Relaxed structures: amorphous Sn40Zn36In24 oxide

A learned potential made each cell by melting and quenching, and DFT then relaxed it at 0 K.

A cell of the glass, with its volume free (In10O61Sn16Zn14), relaxed in r2SCAN+rVV10:
101
Lattice="10.918 0 0 0 10.918 0 0 0 10.918" pbc="T T T"
O 1.381 3.955 0.145
O 7.375 7.63 0.297
Zn 8.838 1.274 0.42
O 6.728 4.889 0.409
O 0.575 10.16 0.401
O 3.478 6.621 0.518
O 4.899 1.729 0.805
Sn 2.946 2.761 0.857
O 3.023 9.254 0.979
O 9.333 5.413 1.434
Zn 6.587 9.209 1.398
O 7.622 2.719 1.47
O 9.61 8.611 1.469
O 7.956 10.907 1.609
O 1.17 6.612 1.834
Zn 1.75 10.488 1.984
O 2.256 1.425 2.155
O 3.192 4.163 2.29
Sn 3.097 7.707 2.258
O 5.113 8.02 2.312
Sn 7.78 4.563 2.368
Sn 10.122 6.984 2.503
Zn 7.077 1.443 2.95
O 0.279 3.611 2.954
Sn 9.13 10.04 3.026
O 6.027 5.314 3.064
O 0.051 10.894 3.243
Sn 1.629 5.039 3.278
O 7.275 9.044 3.392
Zn 0.805 1.813 3.505
Zn 4.601 4.14 3.536
O 2.181 9.074 3.482
O 8.299 6.498 3.592
Sn 6.388 7.221 3.616
O 5.613 2.344 3.832
O 3.117 6.411 3.809
O 8.202 3.602 4.043
O 10.169 8.551 3.988
O 10.85 6.024 4.106
O 8.092 0.368 4.333
In 10.139 4.092 4.813
Sn 0.971 9.725 4.945
O 2.125 0.75 4.961
In 3.977 1.719 5.079
Zn 6.552 3.599 5.227
O 1.567 4.343 5.2
O 10.633 2.231 5.314
Zn 3.392 7.603 5.331
O 5.45 7.864 5.255
O 4.36 3.856 5.446
In 9.553 7.069 5.537
In 6.848 9.825 5.523
O 5.182 0.141 5.762
Zn 9.084 1.258 5.756
O 10.656 10.757 6.118
O 6.667 5.285 6.293
O 8.214 8.437 6.28
O 2.658 9.14 6.318
O 0.205 8.152 6.407
Zn 1.115 1.548 6.464
O 9.529 5.219 6.493
O 7.825 2.766 6.663
Sn 2.78 4.491 6.717
O 3.561 6.335 6.865
O 7.946 0.151 7.127
O 2.963 2.45 7.065
In 5.598 6.806 7.175
In 9.552 9.602 7.422
In 4.191 10.247 7.368
Sn 7.991 4.65 7.673
Zn 1.542 8.225 7.733
O 5.891 8.947 7.697
Sn 6.953 1.596 8.089
O 0.497 1.641 8.239
O 1.659 4.647 8.434
O 5.054 1.066 8.483
O 7.575 6.521 8.596
Zn 3.697 2.601 8.818
O 6.485 3.544 8.764
O 0.274 9.663 8.804
O 3.183 10.075 9.168
O 9.191 4.277 9.279
In 0.155 3.369 9.389
O 5.084 7.1 9.361
O 2.094 7.561 9.371
Sn 6.828 8.369 9.439
O 8.66 9.268 9.366
Sn 0.973 0.449 9.766
O 7.367 1.392 10.028
O 2.652 1.506 10.167
O 10.491 6.842 10.247
Sn 3.694 8.397 10.215
O 4.265 3.806 10.336
Zn 4.533 0.337 10.379
In 1.586 5.891 10.437
In 8.537 5.948 10.467
Sn 10.306 8.79 10.485
O 5.524 9.541 10.601
O 10.516 1.7 10.657
Sn 6.245 2.957 10.791
Zn 5.022 5.665 10.754

A cell of the glass, with its volume free (In10O62Sn16Zn15), relaxed in r2SCAN+rVV10:
103
Lattice="10.8147 0 0 0 10.8147 0 0 0 10.8147" pbc="T T T"
In 9.265 4.309 0.213
O 9.696 7.543 0.186
O 0.711 10.693 0.214
O 5.665 3.893 0.281
O 6.937 9.455 0.451
In 3.539 4.594 0.623
O 1.623 8.05 0.624
O 3.058 1.002 0.884
O 0.003 2.637 0.948
O 4.054 9.189 0.892
O 7.42 5.768 0.973
In 7.887 7.806 1.183
O 4.323 6.461 1.324
O 7.995 3.062 1.354
Zn 2.186 9.954 1.402
O 5.861 1.251 1.496
Sn 0.22 6.966 1.601
O 1.858 5.346 1.671
O 10.082 5.233 1.852
Zn 9.247 1.803 2.217
Sn 6.358 4.546 2.205
Zn 6.76 10.441 2.16
Zn 5.048 7.971 2.319
Sn 4.119 1.703 2.48
O 4.396 3.798 2.455
In 0.731 3.849 2.627
O 9.492 8.118 2.733
O 6.755 8.563 2.936
O 8.319 0.357 3.08
O 2.216 2.368 3.247
O 1.456 10.08 3.217
Zn 2.607 6.145 3.287
O 1.045 7.404 3.42
O 4.14 10.669 3.476
O 10.139 2.756 3.747
O 6.274 6.077 3.65
O 7.11 3.575 3.789
O 3.873 7.425 3.991
Sn 10.712 9.074 4.049
Zn 2.929 9.128 4.104
Zn 1.107 1.054 4.176
In 7.97 7.327 4.304
O 9.368 5.745 4.443
O 4.691 2.167 4.477
O 1.575 4.841 4.464
O 10.406 0.134 4.887
Sn 8.895 3.832 4.886
Sn 8.316 0.252 5.091
In 2.826 3.353 5.218
Sn 5.137 6.527 5.284
O 8.917 8.984 5.286
Sn 4.371 0.355 5.461
O 6.325 10.619 5.529
Sn 6.084 3.178 5.578
O 4.579 4.613 5.557
O 2.421 1.273 5.749
O 7.909 2.163 5.671
In 0.255 6.054 5.741
O 0.62 8.356 5.842
O 6.709 7.497 6.043
O 3.35 9.519 5.994
O 7.359 4.596 6.271
O 10.088 4.026 6.591
O 5.179 1.793 6.937
O 1.852 6.014 7.136
O 9.527 6.676 7.089
O 4.406 7.126 7.097
O 8.533 0.14 7.171
Sn 9.882 9.034 7.172
In 2.366 8.13 7.296
Zn 1.521 0.99 7.441
O 2.673 3.447 7.36
Zn 6.598 0.373 7.487
Sn 8.656 4.872 7.821
Zn 3.743 5.458 7.877
O 0.152 10.583 7.985
Sn 6.363 7.804 8.06
Zn 9.614 1.218 8.527
O 5.102 4.242 8.491
O 0.457 8.094 8.46
O 8.368 8.627 8.515
O 5.849 9.727 8.518
Sn 4.069 2.559 8.589
In 1.232 4.41 8.591
O 7.449 6.188 8.727
O 0.431 2.307 8.838
O 2.914 0.891 8.904
Zn 9.747 7.084 9.165
O 2.98 8.938 9.177
O 10.234 5.116 9.318
O 8.024 3.588 9.378
O 5.492 1.4 9.526
O 2.812 5.802 9.708
O 5.327 7.193 9.708
Zn 7.801 10.007 9.707
Zn 0.935 9.355 9.752
Zn 6.162 5.355 9.895
O 8.343 0.972 10.021
In 4.397 10.435 9.999
O 2.633 3.254 10.115
Sn 1.399 1.672 10.563
Sn 3.479 7.517 10.578
Sn 6.891 2.232 10.686

A cell of the glass, with its volume free (In10O61Sn16Zn14), relaxed in r2SCAN+rVV10:
101
Lattice="10.7811 0 0 0 10.7811 0 0 0 10.7811" pbc="T T T"
O 1.656 8.106 0.117
O 8.622 9.44 0.066
Sn 1.848 10.221 0.119
O 3.683 6.283 0.171
O 9.751 6.671 0.198
O 3.662 3.416 0.334
In 5.441 5.161 0.351
Zn 9.498 4.75 0.546
Zn 0.25 2.172 0.677
Sn 8.032 7.646 0.799
O 3.595 9.567 1.025
Sn 5.533 10.266 0.976
Zn 7.322 1.976 1.11
In 2.134 4.93 1.282
Zn 3.354 7.758 1.36
O 1.757 1.149 1.464
Zn 0.253 7.785 1.458
O 9.255 1.891 1.648
O 6.193 3.477 1.586
O 0.185 3.949 1.594
O 0.337 9.872 1.551
O 6.377 8.462 1.723
O 7.136 0.244 1.999
In 9.042 10.362 1.983
In 4.24 2.619 2.293
O 8.48 4.908 2.268
O 4.606 0.669 2.408
O 5.421 5.922 2.38
O 9.217 7.934 2.454
O 1.995 6.867 2.575
O 2.867 3.997 2.912
Sn 9.616 3.356 3.103
Sn 1.138 0.267 3.207
Sn 6.608 4.549 3.281
Zn 9.171 6.315 3.673
In 5.949 7.605 3.657
O 4.266 8.839 3.862
O 9.99 10.404 3.893
O 0.111 2.024 3.975
Zn 4.107 0.012 4.149
Zn 1.514 3.468 4.072
O 1.506 9.271 4.108
O 5.267 3.272 4.175
O 10.598 4.772 4.214
O 7.93 3.232 4.259
Sn 2.72 7.644 4.324
O 7.247 6.079 4.411
O 2.502 1.156 4.482
Zn 10.453 8.733 4.832
O 7.236 8.565 5.088
O 4.177 6.453 5.185
O 7.826 0.802 5.401
O 9.762 7.092 5.368
O 5.324 0.718 5.49
Sn 6.546 2.378 5.547
In 9.818 0.814 5.604
O 2.012 3.913 5.856
O 1.64 7.451 5.989
In 0.31 5.598 6.115
Sn 6.635 10.089 6.124
Zn 7.844 6.98 6.197
In 3.869 4.616 6.336
In 2.146 1.776 6.578
O 5.786 3.925 6.605
O 10.344 9.77 6.715
O 0.055 1.908 6.941
Zn 4.511 7.244 7.048
O 5.125 9.084 7.002
O 2.606 10.575 7.064
O 8.617 5.482 7.188
O 7.85 2.713 7.508
Sn 1.304 9.043 7.471
O 6.262 6.543 7.634
O 0.115 4.529 7.884
O 7.572 10.29 7.86
O 3.158 2.976 8.046
O 3.384 5.877 7.966
O 5.222 1.169 8.09
Sn 7.044 4.625 8.071
O 0.673 7.275 8.299
Sn 4.237 10.186 8.436
Sn 9.759 2.771 8.471
O 8.633 7.998 8.548
O 3.017 8.536 8.561
Zn 7.074 1.171 8.847
Zn 1.696 3.887 8.921
In 9.747 6.21 8.877
Zn 6.643 7.97 8.947
Sn 9.291 9.873 8.918
O 0.549 10.021 9.232
O 8.984 1.077 9.415
O 5.745 3.941 9.43
Sn 2.352 6.81 9.429
Sn 4.394 2.337 9.57
O 8.744 4.216 9.615
O 0.57 2.47 9.65
O 3.184 0.549 9.783
O 5.573 9.384 9.82
O 1.293 5.286 10.208
O 6.933 6.487 10.401
O 5.915 1.289 10.618

A cell of the glass, with its volume free (In8O59Sn16Zn15), relaxed in r2SCAN+rVV10:
98
Lattice="10.7203 0 0 0 10.7203 0 0 0 10.7203" pbc="T T T"
O 1.084 9.691 0.025
O 1.739 6.973 0.125
Zn 7.852 8.481 0.121
O 0.826 1.523 0.21
O 1.565 3.961 0.412
O 4.474 5.345 0.547
In 7.696 1.362 0.616
O 9.202 10.623 0.607
O 8.022 5.301 0.969
Sn 2.485 2.258 1.123
Zn 2.519 5.582 1.16
O 3.816 0.636 1.31
Zn 6.215 6.516 1.315
Zn 3.9 9.227 1.272
Sn 0.613 8.14 1.368
O 6.267 2.713 1.477
Sn 10.547 0.736 1.808
O 7.609 7.992 1.925
O 6.544 10.715 1.919
Zn 4.9 4.131 2.031
O 9.389 2.335 2.169
O 2.34 8.724 2.213
O 3.203 3.467 2.518
In 7.678 3.89 2.499
Zn 5.297 1.316 2.624
O 4.944 8.206 2.629
O 10.57 6.914 2.748
O 1.502 1.445 2.883
O 6.063 5.33 2.934
O 0.101 9.83 2.919
O 2.657 5.987 3.057
Zn 8.735 6.854 3.192
Sn 6.649 9.176 3.231
Sn 3.157 7.801 3.767
O 8.795 4.814 3.975
Zn 0.825 5.83 4.006
O 7.57 2.235 4.113
O 4.711 2.221 4.25
In 9.619 2.832 4.406
Zn 5.892 6.441 4.449
Sn 1.385 10.706 4.4
Sn 2.866 3.204 4.456
O 7.441 7.755 4.481
O 3.152 9.794 4.51
O 0.905 3.904 4.673
O 6.032 10.332 4.762
O 10.278 0.954 4.898
O 1.745 7.288 5.229
O 4.448 7.485 5.279
Sn 6.252 1.54 5.469
O 2.224 1.656 5.651
O 3.467 4.619 5.705
O 10.178 6.088 5.744
In 8.29 5.109 6.097
O 0.802 9.759 6.08
O 6.428 5.898 6.19
In 4.473 9.531 6.206
O 9.148 8.774 6.405
Sn 0.239 7.775 6.535
Sn 9.698 10.686 6.538
O 6.65 3.193 6.563
Zn 5.201 4.471 6.646
O 9.401 3.386 6.657
Zn 7.475 7.75 6.733
O 7.805 0.779 6.848
In 0.535 4.403 6.8
In 3.2 6.553 6.806
O 4.757 0.837 6.863
Sn 2.973 1.836 7.512
O 6.041 8.817 7.45
O 1.34 6.089 7.66
O 3.353 8.475 7.716
O 8.437 6.372 7.906
O 4.192 3.314 7.954
In 7.85 2.564 8.15
O 1.295 2.957 8.175
Zn 6.907 10.325 8.207
O 10.278 0.523 8.329
O 4.502 5.958 8.367
O 0.481 8.403 8.439
Zn 5.153 7.796 8.927
O 2.909 0.494 8.954
O 6.751 4.144 9.244
Zn 2.329 9.194 9.18
O 8.185 9.388 9.214
O 10.072 4.94 9.419
O 6.444 1.05 9.548
Zn 0.495 6.573 9.45
Sn 4.756 4.362 9.563
Sn 10.102 9.7 9.617
Sn 8.085 5.639 9.727
O 8.948 2.482 9.911
Sn 0.151 3.159 9.888
Sn 4.565 0.659 10.096
O 6.594 7.05 10.145
O 4.504 9.347 10.189
O 4.003 2.634 10.469
O 9.803 7.849 10.717

A cell of the glass, with its volume free (In10O61Sn16Zn14), relaxed in r2SCAN+rVV10:
101
Lattice="10.8956 0 0 0 10.8956 0 0 0 10.8956" pbc="T T T"
O 6.458 8.817 0.137
Zn 6.788 5.473 0.281
In 4.533 7.884 0.399
In 1.616 5.771 0.518
O 8.575 6.306 0.529
O 7.802 3.646 0.565
Zn 1.751 10.028 0.621
O 0.606 7.486 1.156
O 3.294 2.428 1.309
Zn 5.089 3.357 1.256
O 5.214 5.399 1.332
O 9.919 1.692 1.531
Sn 7.892 1.826 1.544
O 10.48 4.734 1.598
O 5.978 1.699 1.728
O 9.118 8.546 1.736
Sn 7.158 9.205 1.998
O 3.817 7.543 2.32
O 2.37 4.968 2.412
O 1.87 9.943 2.522
In 9.166 6.536 2.623
O 5.389 9.896 2.638
Zn 0.279 8.756 2.714
O 8.027 10.888 2.676
O 6.915 7.415 2.804
Sn 10.323 3.192 2.891
Sn 4.237 5.7 3.078
In 2.973 2.756 3.294
O 8.347 2.89 3.315
Zn 5.51 0.815 3.38
O 0.999 2.135 3.418
O 4.874 3.657 3.366
In 3.595 9.26 3.541
Zn 1.195 0.275 3.928
Zn 1.299 5.784 3.93
O 10.832 7.163 3.852
O 10.504 10.079 4.031
O 3.65 0.779 4.146
Zn 6.923 4.075 4.217
O 8.22 5.744 4.281
O 10.825 4.382 4.446
Sn 8.719 10.64 4.593
O 5.572 5.569 4.719
O 3.033 6.181 4.756
Sn 6.745 7.181 4.801
O 6.811 0.525 4.978
O 5.012 8.356 5.116
O 7.905 8.846 5.21
O 2.256 8.988 5.17
O 2.828 3.343 5.461
Zn 0.293 7.898 5.639
Zn 9.378 4.968 5.747
Zn 0.873 3.173 5.75
O 1.241 1.148 5.913
O 9.397 1.024 5.988
Zn 4.069 4.77 5.983
O 7.681 3.815 6.12
In 3.273 1.426 6.17
Zn 7.436 1.853 6.254
In 5.778 9.942 6.269
Sn 3.186 7.688 6.405
O 10.152 9.223 6.659
O 9.665 6.589 6.834
O 6.954 6.987 6.835
O 5.033 0.875 6.899
O 1.397 7.004 6.969
O 10.713 3.97 7.13
Sn 0.16 10.885 7.113
Sn 8.561 8.171 7.293
O 3.972 6.141 7.406
O 5.062 3.9 7.593
O 4.277 9.037 7.582
In 6.861 5.089 7.718
O 7.317 9.767 7.655
Zn 0.258 5.797 7.953
O 1.723 10.081 8.011
In 9.326 2.776 8.132
O 7.465 1.805 8.212
O 10.074 0.799 8.592
O 3.219 1.514 8.66
In 5.473 2.077 8.656
O 8.528 4.624 8.854
Sn 3.492 10.351 8.863
Sn 4.091 5.162 9.173
O 8.702 8.528 9.345
O 5.405 0.116 9.536
O 5.947 5.901 9.493
Sn 7.2 10.13 9.603
O 2.165 4.319 9.763
O 10.795 6.095 9.901
O 10.357 2.911 10.041
O 4.639 3.348 10.152
Sn 2.66 2.485 10.368
O 3.264 6.579 10.356
Sn 10.35 0.875 10.582
O 3.318 9.449 10.606
Sn 9.454 4.593 10.651
O 8.253 0.451 10.796
O 1.443 0.978 10.754
Sn 9.965 7.934 10.809
O 10.808 9.798 10.798
